Relaxed crystal structures

Mo2S3 (P-1), relaxed in r2SCAN+rVV10:
{"group": "P-1", "cell": {"a": 6.12, "b": 6.403, "c": 8.666, "alpha": 90.38, "beta": 102.54, "gamma": 89.59}, "sites": [["Mo", "2i", 0.3157, 0.1446, 0.01], ["Mo", "2i", 0.3079, 0.6065, 0.0057], ["Mo", "2i", 0.1022, 0.1463, 0.6263], ["Mo", "2i", 0.113, 0.6027, 0.6329], ["S", "2i", 0.5216, 0.1279, 0.8109], ["S", "2i", 0.5019, 0.6177, 0.7988], ["S", "2i", 0.962, 0.1232, 0.1553], ["S", "2i", 0.978, 0.6313, 0.1576], ["S", "2i", 0.7298, 0.127, 0.5002], ["S", "2i", 0.7304, 0.6264, 0.5256]]}

MoS2 (P31m), relaxed in r2SCAN+rVV10:
{"group": "P31m", "cell": {"a": 5.615, "c": 6.06}, "sites": [["Mo", "3c", 0.3849, 0, 0], ["S", "1a", 0, 0, 0.1968], ["S", "2b", "1/3", "2/3", 0.2681], ["S", "3c", 0.6825, 0, 0.7434]]}

Mo19S32 (R3m), relaxed in r2SCAN+rVV10:
{"group": "R3m", "cell": {"a": 13.357, "c": 18.509}, "sites": [["Mo", "9b", 0.1468, 0.0734, 0.0016], ["Mo", "9b", 0.1503, 0.3006, 0.0008], ["Mo", "9b", 0.369, 0.1845, 0], ["Mo", "18c", 0.3666, 0.4228, -0.0001], ["Mo", "9b", 0.5876, 0.4124, -0.0004], ["Mo", "3a", 0, 0, 0.3325], ["S", "3a", 0, 0, 0.0921], ["S", "3a", 0, 0, 0.9121], ["S", "18c", 0.2577, 0.0119, 0.082], ["S", "18c", 0.2562, 0.0113, 0.9195], ["S", "9b", 0.2434, 0.4868, 0.0762], ["S", "9b", 0.2427, 0.4854, 0.923], ["S", "9b", 0.5122, 0.2561, 0.0868], ["S", "9b", 0.512, 0.256, 0.9122], ["S", "9b", 0.5078, 0.4922, 0.0896], ["S", "9b", 0.5076, 0.4924, 0.9097]]}

Mo16S31 (R3m), relaxed in r2SCAN+rVV10:
{"group": "R3m", "cell": {"a": 12.637, "c": 18.588}, "sites": [["Mo", "9b", 0.0808, 0.1616, -0.0033], ["Mo", "9b", 0.3304, 0.1652, -0.0013], ["Mo", "18c", 0.3323, 0.4158, 0.0007], ["Mo", "9b", 0.5831, 0.4169, 0], ["Mo", "3a", 0, 0, 0.3353], ["S", "3a", 0, 0, 0.9121], ["S", "18c", 0.2433, 0.0003, 0.0826], ["S", "18c", 0.2486, -0.0021, 0.9148], ["S", "9b", 0.2493, 0.4986, 0.0852], ["S", "9b", 0.2505, 0.501, 0.9174], ["S", "9b", 0.498, 0.249, 0.083], ["S", "9b", 0.4998, 0.2499, 0.9161], ["S", "9b", 0.5002, 0.4998, 0.0843], ["S", "9b", 0.4994, 0.5006, 0.9168]]}

Mo4S7 (Pm), relaxed in r2SCAN+rVV10:
{"group": "Pm", "cell": {"a": 20.434, "b": 3.178, "c": 6.663, "beta": 107.12}, "sites": [["Mo", "1b", 0, 0.5, 0], ["Mo", "1a", 0.8975, 0, 0.0453], ["Mo", "1b", 0.7606, 0.5, -0.0009], ["Mo", "1a", 0.6236, 0, -0.0297], ["Mo", "1b", 0.4874, 0.5, -0.0504], ["Mo", "1a", 0.3512, 0, -0.0713], ["Mo", "1b", 0.214, 0.5, -0.1041], ["Mo", "1a", 0.0837, 0, -0.1426], ["S", "1a", -0.0416, 0, 0.7347], ["S", "1b", 0.9585, 0.5, 0.2927], ["S", "1a", 0.8219, 0, 0.2574], ["S", "1a", 0.7922, 0, 0.7709], ["S", "1b", 0.6875, 0.5, 0.2228], ["S", "1b", 0.6508, 0.5, 0.7353], ["S", "1a", 0.5524, 0, 0.2006], ["S", "1a", 0.5131, 0, 0.712], ["S", "1b", 0.4161, 0.5, 0.1801], ["S", "1b", 0.3771, 0.5, 0.6917], ["S", "1a", 0.277, 0, 0.151], ["S", "1a", 0.2421, 0, 0.6644], ["S", "1b", 0.1324, 0.5, 0.1263], ["S", "1b", 0.106, 0.5, 0.6153]]}

WS2 (P31m), relaxed in r2SCAN+rVV10:
{"group": "P31m", "cell": {"a": 5.618, "c": 6.099}, "sites": [["W", "3c", 0.3833, 0, 0], ["S", "1a", 0, 0, 0.1966], ["S", "2b", "1/3", "2/3", 0.2672], ["S", "3c", 0.6832, 0, 0.7457]]}
